Relaxed point defects in MgAl6O10 (Cm)

Each is one defect in a periodic cell, named by the atoms that it adds and removes. Nearby atoms may have rearranged, and its site needn't be the most stable one. Unless it was free, the lattice is the bulk crystal's, which may come from another functional.

One interstitial He atom (Al72HeMg12O120), relaxed in r2SCAN with the lattice free:
205
Lattice="-9.7763 0 -0.0035 -4.8882 8.5052 -0.0018 3.403 0 -22.895" pbc="T T T"
Mg -6.369 0.009 -22.876
O -4.571 0.009 -22.158
O -2.367 1.283 -22.161
O -7.262 1.574 -22.163
O 0.31 2.849 -22.157
O -7.262 4.123 -22.163
O -2.374 4.401 -22.161
O -4.578 5.675 -22.159
O -2.374 6.95 -22.161
O -7.255 7.24 -22.163
O 0.157 0.009 -22.058
O -4.734 2.843 -22.06
O -9.622 5.681 -22.061
Al -1.477 0.009 -21.106
Al -3.917 1.424 -21.109
Al 0.969 1.431 -21.107
Al -6.369 2.845 -21.11
Al -8.808 4.261 -21.108
Al -3.92 4.262 -21.106
Al -1.481 5.678 -21.108
Al -8.806 7.1 -21.11
Al -3.919 7.093 -21.109
O -3.105 0.009 -20.092
O -7.996 2.846 -20.093
O -3.108 5.678 -20.091
O 1.61 0.009 -19.945
O -0.571 1.271 -19.944
O -5.461 1.582 -19.946
O -3.279 2.843 -19.946
O -5.461 4.104 -19.946
O -0.573 4.419 -19.944
O -8.168 5.681 -19.948
O -10.349 6.941 -19.948
O -5.459 7.253 -19.946
Mg -6.358 0.009 -19.344
Mg -1.469 2.844 -19.345
Mg -6.358 5.679 -19.347
Al 0.157 0.009 -18.778
Al -4.733 2.843 -18.779
Al -9.621 5.681 -18.781
Mg -3.108 0.009 -18.191
Mg -7.996 2.845 -18.192
Mg -3.108 5.679 -18.191
O -1.297 0.009 -17.481
O 0.882 1.271 -17.476
O -4.007 1.583 -17.477
O -6.186 2.844 -17.482
O -4.006 4.105 -17.477
O -8.895 4.419 -17.479
O -1.298 5.68 -17.48
O -8.895 6.941 -17.479
O -4.006 7.253 -17.478
O -6.348 0.009 -17.342
O -1.459 2.844 -17.342
O -6.348 5.679 -17.343
Al 1.779 0.009 -16.412
Al -5.545 1.439 -16.422
Al -0.656 1.415 -16.422
Al -3.109 2.844 -16.414
Al -5.545 4.25 -16.423
Al -0.657 4.274 -16.421
Al -7.997 5.68 -16.415
Al -10.433 7.085 -16.424
Al -5.545 7.109 -16.424
O -4.807 0.009 -15.287
O 0.155 0.009 -15.335
O -7.138 1.345 -15.332
O -2.25 1.508 -15.331
O -4.733 2.844 -15.335
O 0.081 2.844 -15.286
O -2.25 4.18 -15.33
O -7.138 4.344 -15.332
O -9.622 5.679 -15.337
O -4.807 5.68 -15.288
O -7.138 7.015 -15.333
O -2.25 7.179 -15.33
Al -3.067 0.009 -14.63
Al -7.955 2.845 -14.631
Al -3.067 5.679 -14.629
Al -6.268 0.009 -13.993
Al -1.379 2.843 -13.992
Al -6.267 5.68 -13.994
Al 0.082 0.009 -13.482
Al -4.806 2.845 -13.481
Al -9.694 5.679 -13.483
O 1.84 0.009 -13.008
O -5.733 1.428 -13.046
O -0.845 1.425 -13.045
O -3.048 2.844 -13.01
O -5.732 4.262 -13.046
O -0.844 4.262 -13.044
O -7.936 5.68 -13.012
O -10.621 7.096 -13.047
O -5.733 7.099 -13.046
O -3.038 0.009 -12.915
O -7.924 2.846 -12.916
O -3.036 5.678 -12.914
Al -7.246 1.429 -11.826
Al -2.361 1.425 -11.824
Al -7.245 4.263 -11.827
Al -2.357 4.261 -11.825
Al -7.249 7.099 -11.826
Al -2.358 7.095 -11.824
O -6.577 0.009 -10.788
O -1.647 0.009 -10.751
O -6.532 2.847 -10.75
O -1.689 2.842 -10.786
O -11.42 5.676 -10.752
O -6.577 5.682 -10.788
O -8.772 1.43 -10.719
O -3.89 1.426 -10.718
O -8.771 4.264 -10.717
O -3.883 4.26 -10.716
O -8.778 7.098 -10.719
O -3.883 7.094 -10.717
Al 0.101 0.009 -10.197
Al -4.787 2.845 -10.183
Al -9.675 5.679 -10.185
Al -3.373 0.009 -9.678
Al -8.244 2.85 -9.68
Al -3.356 5.674 -9.679
Al -6.563 0.009 -9.026
Al -1.671 2.843 -9.025
Al -6.559 5.681 -9.027
O -4.804 0.009 -8.468
O -2.528 1.299 -8.452
O -7.403 1.563 -8.455
O -9.682 2.851 -8.481
O -4.794 5.673 -8.48
O -12.291 6.961 -8.457
O -7.417 7.225 -8.454
O 0 0.009 -8.389
O -4.886 2.845 -8.374
O -7.405 4.139 -8.442
O -2.516 4.384 -8.441
O -9.775 5.679 -8.375
Al -1.615 0.009 -7.291
Al -8.978 1.403 -7.273
Al -6.495 2.844 -7.264
Al -11.383 5.68 -7.266
Al -4.09 7.121 -7.271
Al -4.092 1.459 -7.24
Al -4.093 4.231 -7.241
Al -8.981 4.293 -7.243
Al -8.98 7.065 -7.242
O -8.114 0.009 -6.456
O -0.837 1.453 -6.454
O -5.726 7.071 -6.455
O -5.707 1.43 -6.4
O -3.261 2.846 -6.394
O -10.598 4.266 -6.401
O -5.71 4.257 -6.399
O -8.149 5.677 -6.396
O -10.595 7.094 -6.402
O -3.269 0.009 -6.29
O -8.165 2.84 -6.293
O -3.277 5.684 -6.291
Al -6.51 0.009 -5.726
Al -1.631 2.85 -5.723
Al -6.519 5.674 -5.725
He -0.005 0.009 -5.105
Al -3.268 0.009 -4.414
Al -8.146 2.85 -4.417
Al -3.257 5.674 -4.415
O -6.522 0.009 -3.939
O -1.624 2.839 -3.937
O -6.512 5.685 -3.939
O -1.661 0.009 -3.76
O -4.077 1.434 -3.835
O -8.946 1.452 -3.769
O -6.511 2.846 -3.832
O -8.962 4.27 -3.836
O -4.074 4.254 -3.834
O -11.399 5.678 -3.834
O -8.966 7.09 -3.836
O -4.057 7.072 -3.767
Al -8.168 0.009 -2.875
Al -0.803 1.407 -2.871
Al -5.686 1.454 -2.907
Al -3.289 2.845 -2.907
Al -5.687 4.234 -2.907
Al -10.575 4.29 -2.908
Al -8.177 5.679 -2.909
Al -10.574 7.07 -2.909
Al -5.691 7.116 -2.872
O 0 0.009 -1.881
O -4.888 2.844 -1.909
O -9.776 5.679 -1.911
O -5.076 0.009 -1.747
O -7.219 1.25 -1.728
O -2.348 1.614 -1.726
O -9.978 2.855 -1.731
O -2.346 4.093 -1.742
O -7.234 4.431 -1.744
O -5.09 5.669 -1.73
O -7.237 6.909 -1.727
O -12.107 7.274 -1.729
Mg -3.245 0.009 -1.179
Mg -8.143 2.839 -1.18
Mg -3.255 5.685 -1.178
Al -6.499 0.009 -0.559
Al -1.632 2.857 -0.557
Al -6.52 5.667 -0.559
Mg -4.884 2.844 -0.003
Mg -9.772 5.679 -0.005

One interstitial P atom (Al72Mg12O120P), relaxed in r2SCAN with the lattice free:
205
Lattice="-9.7793 0.003 -0.0269 -4.8922 8.5125 -0.0435 3.3492 0.0799 -23.0155" pbc="T T T"
Mg -11.275 8.557 -23.071
Mg -1.503 2.874 -22.916
O -2.398 1.295 -22.251
O -7.271 1.609 -22.297
O 0.309 2.879 -22.263
O -7.274 4.16 -22.308
O -2.402 4.46 -22.278
O -4.608 5.738 -22.289
O -2.4 7.007 -22.287
O -7.289 7.253 -22.28
O -9.498 8.531 -22.289
O -4.749 2.88 -22.194
O -9.65 5.711 -22.189
O -4.756 8.559 -22.195
Al -3.946 1.457 -21.217
Al 0.957 1.468 -21.208
Al -6.384 2.887 -21.243
Al -8.826 4.297 -21.241
Al -3.95 4.31 -21.237
Al -1.509 5.722 -21.221
Al -8.837 7.13 -21.226
Al -3.947 7.145 -21.229
Al -6.394 8.551 -21.239
O -8.011 2.889 -20.225
O -3.14 5.73 -20.215
O -8.028 8.554 -20.226
O -5.486 1.627 -20.069
O -3.305 2.889 -20.068
O -5.485 4.151 -20.08
O -0.602 4.453 -20.056
O -8.199 5.715 -20.075
O -10.384 6.979 -20.082
O -5.487 7.305 -20.075
O -3.304 8.568 -20.08
O -0.594 1.315 -20.045
Mg -6.385 5.726 -19.481
Mg -11.273 8.567 -19.501
Mg -1.501 2.884 -19.442
Al -4.76 2.893 -18.901
Al -9.657 5.719 -18.911
Al -4.761 8.572 -18.912
Mg -8.028 2.895 -18.321
Mg -3.139 5.732 -18.312
Mg -8.029 8.564 -18.326
O 0.852 1.321 -17.573
O -4.039 1.634 -17.593
O -6.217 2.895 -17.611
O -4.039 4.156 -17.603
O -8.931 4.468 -17.609
O -1.331 5.728 -17.595
O -8.93 6.99 -17.618
O -4.038 7.31 -17.608
O -6.217 8.571 -17.621
O -6.38 5.734 -17.477
O -11.271 8.57 -17.499
O -1.492 2.894 -17.447
Al -5.58 4.305 -16.552
Al -10.47 7.142 -16.567
Al -5.579 7.167 -16.556
Al 1.749 0.061 -16.501
Al -5.58 1.492 -16.54
Al -0.689 1.467 -16.519
Al -3.145 2.898 -16.527
Al -0.692 4.327 -16.527
Al -8.033 5.735 -16.548
O -7.175 1.404 -15.454
O -4.773 2.902 -15.46
O -7.175 4.401 -15.466
O -9.661 5.74 -15.472
O -7.175 7.076 -15.471
O -2.285 7.239 -15.455
O -4.842 0.065 -15.396
O 0.122 0.065 -15.427
O -2.289 1.563 -15.439
O 0.043 2.901 -15.39
O -2.29 4.238 -15.446
O -4.843 5.739 -15.417
Al -7.995 2.905 -14.76
Al -3.103 0.064 -14.732
Al -3.104 5.742 -14.749
Al -6.304 0.066 -14.1
Al -1.423 2.906 -14.098
Al -6.304 5.743 -14.125
Al 0.047 0.072 -13.57
Al -4.85 2.906 -13.609
Al -9.736 5.746 -13.614
O -5.774 1.491 -13.162
O -0.893 1.486 -13.152
O -5.774 4.325 -13.177
O -0.892 4.33 -13.159
O -7.974 5.744 -13.152
O -10.662 7.167 -13.187
O -5.771 7.165 -13.18
O 1.805 0.069 -13.097
O -3.096 2.908 -13.13
O -3.075 0.063 -13.017
O -7.971 2.91 -13.047
O -3.075 5.754 -13.034
Al -7.297 4.33 -11.956
Al -7.287 7.16 -11.967
Al -7.297 1.494 -11.941
Al -2.406 1.488 -11.935
Al -2.406 4.34 -11.943
Al -2.4 7.173 -11.937
O -6.631 0.086 -10.88
O -8.856 1.494 -10.874
O -6.59 2.918 -10.891
O -1.75 2.917 -10.908
O -8.85 4.344 -10.874
O -6.622 5.748 -10.919
O -11.472 5.761 -10.881
O -8.813 7.153 -10.864
O -1.694 0.07 -10.845
O -3.929 1.487 -10.831
O -3.928 4.349 -10.844
O -3.927 7.175 -10.834
Al -4.835 2.924 -10.352
Al 0.051 0.072 -10.267
Al -9.732 5.76 -10.302
Al -3.397 0.054 -9.794
Al -8.377 2.921 -9.839
Al -3.403 5.767 -9.787
Al -6.604 5.763 -9.154
Al -6.603 0.089 -9.106
Al -1.752 2.93 -9.149
O -9.707 8.534 -8.66
O -2.57 1.366 -8.557
O -7.525 1.642 -8.635
O -9.8 2.929 -8.637
O -4.924 2.954 -8.556
O -7.505 4.231 -8.627
O -2.581 4.476 -8.553
O -4.839 5.787 -8.598
O -12.35 7.058 -8.556
O -7.448 7.296 -8.561
O -0.065 0.072 -8.453
O -9.85 5.765 -8.478
Al -6.612 2.957 -7.555
Al -9.069 1.472 -7.388
Al -4.092 1.53 -7.445
Al -4.139 4.315 -7.398
Al -9.085 4.386 -7.358
Al -11.457 5.791 -7.352
Al -1.665 0.054 -7.336
Al -9.066 7.161 -7.343
Al -4.153 7.203 -7.324
O -5.789 1.398 -6.871
O -5.812 4.405 -6.673
O -8.229 0.101 -6.491
O -0.897 1.486 -6.487
O -8.322 2.937 -6.515
O -3.318 2.914 -6.525
O -10.697 4.348 -6.502
O -8.224 5.766 -6.497
O -10.685 7.222 -6.481
O -5.776 7.17 -6.482
O -3.344 5.73 -6.357
O -3.334 0.088 -6.346
Al -1.689 2.901 -5.794
Al -6.589 5.744 -5.809
Al -6.63 0.158 -5.704
P -5.892 2.365 -5.076
Al -8.136 2.716 -4.583
Al -3.257 5.632 -4.46
Al -8.143 8.471 -4.489
O -1.625 2.797 -3.984
O -6.486 5.627 -3.995
O -8.896 4.17 -3.908
O -11.394 5.592 -3.894
O -8.934 7.036 -3.89
O -4.062 7.047 -3.854
O -11.396 8.386 -3.905
O -6.502 8.474 -3.894
O -8.927 1.349 -3.838
O -4.051 4.216 -3.774
O -4.022 1.317 -3.652
O -6.546 2.826 -3.463
Al -10.527 4.216 -2.98
Al -8.139 5.616 -2.969
Al -10.565 6.978 -2.971
Al -5.679 7.097 -2.953
Al -0.763 1.346 -2.924
Al -13.037 8.441 -2.934
Al -3.229 2.804 -2.849
Al -5.609 4.252 -2.764
Al -5.616 1.317 -2.667
O -9.741 5.607 -1.98
O -4.872 8.468 -1.941
O -9.926 2.8 -1.792
O -4.804 2.8 -1.798
O -7.201 6.893 -1.784
O -7.2 1.149 -1.654
O -2.271 1.555 -1.722
O -2.284 4.034 -1.735
O -7.206 4.441 -1.708
O -5.051 5.671 -1.718
O -12.1 7.184 -1.746
O -9.938 8.403 -1.69
Mg -8.092 2.801 -1.224
Mg -3.218 5.602 -1.152
Mg -8.087 8.484 -1.197
Al -1.559 2.799 -0.557
Al -6.503 5.684 -0.553
Al -11.394 8.401 -0.544
Mg -9.737 5.636 -0.058

One interstitial B atom (Al72BMg12O120, net moment 0.8 μB), relaxed in r2SCAN with the lattice free:
205
Lattice="-9.7902 0.0096 -0.0028 -4.9035 8.5313 0.0057 3.4095 -0.0224 -22.9498" pbc="T T T"
Mg -6.382 0.006 -22.922
Mg -1.487 2.843 -22.919
Mg -6.388 5.689 -22.919
O -4.58 0 -22.234
O -2.389 1.27 -22.245
O -7.278 1.578 -22.23
O 0.313 2.84 -22.215
O -7.278 4.121 -22.219
O -2.385 4.412 -22.227
O -4.579 5.692 -22.238
O -2.385 6.956 -22.231
O -7.282 7.26 -22.226
O 0.152 -0.004 -22.113
O -4.742 2.845 -22.111
O -9.639 5.686 -22.102
Al -1.484 -0.004 -21.144
Al -3.929 1.42 -21.144
Al 0.966 1.416 -21.135
Al -6.377 2.845 -21.136
Al -8.827 4.268 -21.127
Al -3.928 4.266 -21.141
Al -1.487 5.682 -21.137
Al -8.829 7.111 -21.138
Al -3.934 7.105 -21.14
O -3.115 0.001 -20.151
O -8.011 2.845 -20.142
O -3.121 5.685 -20.146
O 1.612 -0.007 -20.01
O -0.579 1.259 -20.007
O -5.472 1.577 -20.008
O -3.284 2.841 -20.009
O -5.471 4.109 -20.005
O -0.583 4.415 -19.997
O -8.184 5.69 -20
O -10.373 6.956 -20.002
O -5.479 7.259 -20.004
Mg -6.368 0 -19.367
Mg -1.476 2.835 -19.362
Mg -6.372 5.683 -19.362
Al 0.155 -0.009 -18.81
Al -4.739 2.84 -18.809
Al -9.641 5.689 -18.805
Mg -3.115 -0.003 -18.224
Mg -8.012 2.843 -18.216
Mg -3.119 5.681 -18.22
O -1.297 -0.01 -17.532
O 0.88 1.249 -17.525
O -4.015 1.578 -17.528
O -6.192 2.839 -17.532
O -4.016 4.098 -17.525
O -8.914 4.426 -17.525
O -1.302 5.677 -17.526
O -8.915 6.945 -17.522
O -4.022 7.261 -17.524
O -6.357 -0.004 -17.382
O -1.465 2.834 -17.377
O -6.363 5.68 -17.376
Al -5.554 1.428 -16.458
Al -0.66 1.4 -16.456
Al -5.557 4.247 -16.456
Al -0.663 4.266 -16.453
Al -10.455 7.095 -16.454
Al -5.561 7.112 -16.453
Al 1.782 -0.013 -16.445
Al -3.115 2.836 -16.443
Al -8.014 5.682 -16.443
O 0.154 -0.013 -15.376
O -7.144 1.33 -15.362
O -2.252 1.497 -15.359
O -4.743 2.837 -15.376
O -2.255 4.171 -15.358
O -7.15 4.343 -15.361
O -9.642 5.683 -15.375
O -7.152 7.014 -15.357
O -2.258 7.179 -15.358
O -4.816 -0.008 -15.323
O 0.075 2.833 -15.318
O -4.822 5.677 -15.32
Al -7.97 2.835 -14.664
Al -3.079 5.675 -14.661
Al -7.975 8.521 -14.658
Al -1.376 2.828 -14.029
Al -6.275 5.674 -14.033
Al -11.171 8.523 -14.029
Al -4.814 2.834 -13.525
Al -9.714 5.68 -13.525
Al -4.82 8.517 -13.518
O -5.736 1.412 -13.066
O -0.844 1.405 -13.063
O -5.743 4.252 -13.07
O -0.847 4.25 -13.063
O -10.641 7.099 -13.068
O -5.747 7.095 -13.064
O -3.053 2.827 -13.02
O -7.954 5.671 -13.027
O -3.058 8.512 -13.019
O -7.933 2.83 -12.935
O -3.043 5.67 -12.932
O -7.939 8.517 -12.928
Al -7.249 1.41 -11.872
Al -2.353 1.405 -11.866
Al -7.256 4.249 -11.873
Al -2.361 4.249 -11.868
Al -7.259 7.09 -11.872
Al -2.364 7.089 -11.867
O -6.54 2.832 -10.761
O -1.678 2.828 -10.811
O -11.445 5.677 -10.76
O -6.584 5.667 -10.821
O -11.473 8.518 -10.817
O -8.767 1.411 -10.713
O -3.863 1.406 -10.7
O -8.777 4.243 -10.712
O -3.875 4.247 -10.718
O -8.786 7.084 -10.732
O -3.882 7.093 -10.708
O -6.556 8.51 -10.747
Al -4.787 2.827 -10.225
Al -9.693 5.665 -10.228
Al -4.799 8.513 -10.228
Al -8.227 2.832 -9.714
Al -3.345 5.666 -9.709
Al -8.26 8.494 -9.723
Al -1.656 2.832 -9.067
Al -6.548 5.652 -9.077
Al -11.437 8.507 -9.073
O -7.37 1.535 -8.465
O -4.782 5.665 -8.478
O -7.414 7.2 -8.468
O -9.671 8.512 -8.474
O 0.007 0.008 -8.366
O -2.45 1.283 -8.395
O -9.684 2.79 -8.433
O -4.863 2.824 -8.387
O -7.397 4.115 -8.446
O -2.501 4.37 -8.437
O -9.777 5.66 -8.39
O -12.293 6.967 -8.45
Al -6.519 8.442 -7.361
Al -8.9 1.372 -7.347
Al -4.07 1.435 -7.284
Al -6.463 2.826 -7.294
Al -4.082 4.22 -7.275
Al -8.973 4.279 -7.282
Al -11.383 5.678 -7.296
Al -8.986 7.045 -7.275
Al -4.073 7.104 -7.278
O -5.721 7.062 -6.454
O -13.004 8.521 -6.451
O -5.675 1.41 -6.405
O -3.254 2.825 -6.392
O -5.693 4.231 -6.399
O -10.587 4.26 -6.402
O -8.155 5.659 -6.399
O -10.585 7.08 -6.4
O -8.155 2.814 -6.313
O -3.263 5.67 -6.286
O -8.143 8.506 -6.31
O -0.758 1.339 -6.145
Al -6.516 5.649 -5.754
Al -11.384 8.512 -5.754
Al -1.666 2.921 -5.686
B -0.309 0.553 -4.943
Al -3.273 0.034 -4.487
Al -8.172 2.88 -4.484
Al -3.251 5.669 -4.43
O -6.544 0.002 -3.958
O -1.478 0.168 -4.042
O -9.178 1.383 -4.041
O -6.504 5.713 -3.952
O -1.641 2.876 -3.901
O -4.06 1.43 -3.822
O -6.569 2.83 -3.825
O -8.977 4.267 -3.823
O -4.09 4.263 -3.822
O -11.407 5.709 -3.822
O -8.931 7.147 -3.826
O -4.059 7.079 -3.776
Al -5.704 1.447 -2.916
Al -3.31 2.866 -2.888
Al -5.709 4.234 -2.9
Al -10.593 4.331 -2.888
Al -8.172 5.704 -2.916
Al -10.573 7.101 -2.899
Al -5.641 7.064 -2.846
Al -13.046 8.458 -2.85
Al -0.84 1.482 -2.734
O -0.007 0.024 -1.939
O -4.919 2.842 -1.907
O -9.769 5.717 -1.907
O -5.113 0.024 -1.762
O -7.304 1.246 -1.803
O -7.24 4.482 -1.757
O -7.201 6.994 -1.797
O -2.358 1.593 -1.725
O -9.965 2.863 -1.729
O -2.34 4.086 -1.729
O -5.081 5.68 -1.723
O -12.132 7.282 -1.722
Mg -8.121 2.88 -1.13
Mg -3.248 5.674 -1.12
Mg -8.193 8.528 -1.125
Al -6.529 0.018 -0.539
Al -1.64 2.875 -0.5
Al -6.524 5.708 -0.534

One interstitial Fe atom (Al72FeMg12O120, net moment 3 μB), relaxed in r2SCAN with the lattice free:
205
Lattice="-9.7881 0.0011 -0.0055 -4.895 8.5159 -0.0037 3.4026 0.0022 -22.9539" pbc="T T T"
Mg -6.377 0.009 -22.901
Mg -1.483 2.848 -22.937
Mg -6.377 5.687 -22.94
O -4.571 0.009 -22.217
O -2.371 1.282 -22.22
O -7.274 1.581 -22.221
O 0.313 2.853 -22.214
O -7.274 4.126 -22.222
O -2.38 4.409 -22.22
O -4.581 5.681 -22.218
O -2.38 6.953 -22.219
O -7.266 7.253 -22.223
O 0.156 0.009 -22.11
O -4.739 2.847 -22.113
O -9.634 5.688 -22.116
Al -3.922 1.427 -21.15
Al -6.376 2.85 -21.151
Al -8.817 7.108 -21.154
Al -3.926 7.102 -21.151
Al -1.478 0.009 -21.146
Al 0.969 1.432 -21.147
Al -8.82 4.269 -21.149
Al -3.926 4.267 -21.147
Al -1.482 5.684 -21.149
O -3.109 0.01 -20.143
O -8.007 2.851 -20.146
O -3.113 5.684 -20.143
O 1.613 0.009 -20.003
O -0.573 1.273 -20.002
O -5.469 1.584 -20.006
O -3.283 2.847 -20.005
O -5.47 4.111 -20.004
O -0.576 4.424 -20.002
O -8.178 5.689 -20.008
O -10.363 6.952 -20.009
O -5.468 7.261 -20.005
Mg -6.366 0.01 -19.379
Mg -1.473 2.848 -19.38
Mg -6.367 5.687 -19.383
Al 0.158 0.009 -18.818
Al -4.739 2.847 -18.821
Al -9.634 5.689 -18.823
Mg -3.112 0.01 -18.229
Mg -8.007 2.85 -18.231
Mg -3.113 5.686 -18.229
O -1.296 0.009 -17.534
O 0.881 1.269 -17.528
O -4.014 1.588 -17.53
O -6.192 2.848 -17.536
O -4.014 4.108 -17.531
O -8.908 4.428 -17.534
O -1.298 5.687 -17.534
O -8.908 6.948 -17.534
O -4.013 7.265 -17.532
O -6.357 0.01 -17.389
O -1.463 2.848 -17.388
O -6.357 5.687 -17.391
Al 1.781 0.009 -16.453
Al -5.553 1.441 -16.467
Al -0.659 1.417 -16.466
Al -3.114 2.848 -16.456
Al -5.554 4.256 -16.468
Al -0.66 4.279 -16.465
Al -8.008 5.687 -16.459
Al -10.448 7.095 -16.47
Al -5.554 7.118 -16.469
O 0.153 0.01 -15.382
O -7.147 1.346 -15.374
O -2.252 1.513 -15.373
O -4.741 2.849 -15.383
O -2.253 4.183 -15.373
O -7.147 4.352 -15.376
O -9.636 5.688 -15.386
O -7.147 7.023 -15.376
O -2.253 7.19 -15.372
O -4.817 0.01 -15.33
O 0.078 2.848 -15.329
O -4.817 5.687 -15.332
Al -3.074 0.01 -14.675
Al -7.967 2.849 -14.678
Al -3.074 5.686 -14.675
Al -6.274 0.01 -14.041
Al -1.38 2.847 -14.039
Al -6.274 5.689 -14.042
Al 0.079 0.01 -13.533
Al -4.815 2.849 -13.532
Al -9.71 5.687 -13.535
O -5.742 1.431 -13.084
O -0.848 1.427 -13.081
O -5.742 4.268 -13.085
O -0.847 4.267 -13.082
O -10.637 7.105 -13.087
O -5.743 7.109 -13.084
O -3.043 0.01 -12.953
O 1.838 0.009 -13.041
O -3.055 2.847 -13.045
O -7.933 2.85 -12.955
O -7.95 5.688 -13.048
O -3.04 5.685 -12.952
Al -7.255 1.432 -11.878
Al -2.366 1.428 -11.875
Al -7.256 4.27 -11.88
Al -2.361 4.266 -11.878
Al -7.26 7.108 -11.878
Al -2.361 7.104 -11.876
O -6.582 0.011 -10.832
O -1.655 0.01 -10.782
O -1.691 2.847 -10.829
O -6.546 2.853 -10.78
O -11.44 5.684 -10.784
O -6.584 5.689 -10.833
O -8.776 1.434 -10.747
O -3.892 1.43 -10.746
O -8.778 4.273 -10.747
O -3.884 4.262 -10.744
O -8.785 7.106 -10.747
O -3.882 7.103 -10.745
Al 0.1 0.01 -10.252
Al -4.796 2.848 -10.225
Al -9.69 5.687 -10.227
Al -3.376 0.011 -9.725
Al -8.245 2.859 -9.729
Al -3.35 5.675 -9.729
Al -6.554 0.012 -9.08
Al -1.671 2.854 -9.076
Al -6.567 5.681 -9.08
O -4.797 0.01 -8.491
O -2.525 1.305 -8.478
O -7.405 1.559 -8.476
O -9.686 2.853 -8.509
O -7.409 4.142 -8.464
O -2.516 4.394 -8.461
O -4.794 5.688 -8.506
O -12.297 6.978 -8.483
O -7.415 7.231 -8.476
O 0.004 0.009 -8.421
O -4.889 2.85 -8.398
O -9.782 5.687 -8.401
Al -1.629 0.013 -7.368
Al -8.976 1.424 -7.351
Al -4.081 7.113 -7.37
Al -4.095 1.462 -7.273
Al -6.495 2.85 -7.296
Al -4.092 4.235 -7.273
Al -8.986 4.302 -7.276
Al -11.389 5.688 -7.298
Al -8.988 7.074 -7.276
O -8.13 0.005 -6.466
O -0.836 1.462 -6.482
O -5.717 7.087 -6.463
O -5.708 1.434 -6.414
O -3.267 2.851 -6.407
O -10.603 4.278 -6.417
O -5.709 4.262 -6.416
O -8.157 5.687 -6.411
O -10.601 7.101 -6.418
O -3.262 0.01 -6.307
O -8.172 2.84 -6.31
O -3.28 5.699 -6.308
Al -6.494 0.008 -5.74
Al -1.641 2.876 -5.738
Al -6.531 5.664 -5.739
Fe -0.009 0.023 -5.109
Al -3.276 0.008 -4.435
Al -8.146 2.86 -4.44
Al -3.251 5.668 -4.435
O -6.531 0.007 -3.942
O -1.617 2.832 -3.939
O -6.512 5.694 -3.941
O -1.643 0.008 -3.761
O -8.962 1.437 -3.775
O -4.071 1.43 -3.828
O -6.521 2.842 -3.826
O -8.97 4.265 -3.83
O -4.075 4.263 -3.828
O -11.412 5.686 -3.83
O -8.964 7.1 -3.832
O -4.064 7.089 -3.77
Al -5.685 1.452 -2.902
Al -3.289 2.849 -2.902
Al -5.692 4.233 -2.902
Al -10.586 4.296 -2.905
Al -8.183 5.68 -2.905
Al -10.578 7.077 -2.906
Al -8.148 0.004 -2.819
Al -0.81 1.427 -2.797
Al -5.702 7.1 -2.818
O 0.007 0.005 -1.864
O -4.89 2.845 -1.904
O -9.783 5.684 -1.907
O -5.085 0.007 -1.747
O -7.229 1.251 -1.723
O -2.347 1.608 -1.715
O -9.98 2.852 -1.724
O -2.34 4.087 -1.743
O -7.235 4.441 -1.745
O -5.087 5.676 -1.724
O -7.24 6.921 -1.723
O -12.121 7.277 -1.725
Mg -8.14 2.852 -1.151
Mg -3.248 5.677 -1.15
Mg -3.259 0.005 -1.149
Al -6.498 0.007 -0.535
Al -1.632 2.862 -0.529
Al -6.525 5.669 -0.535
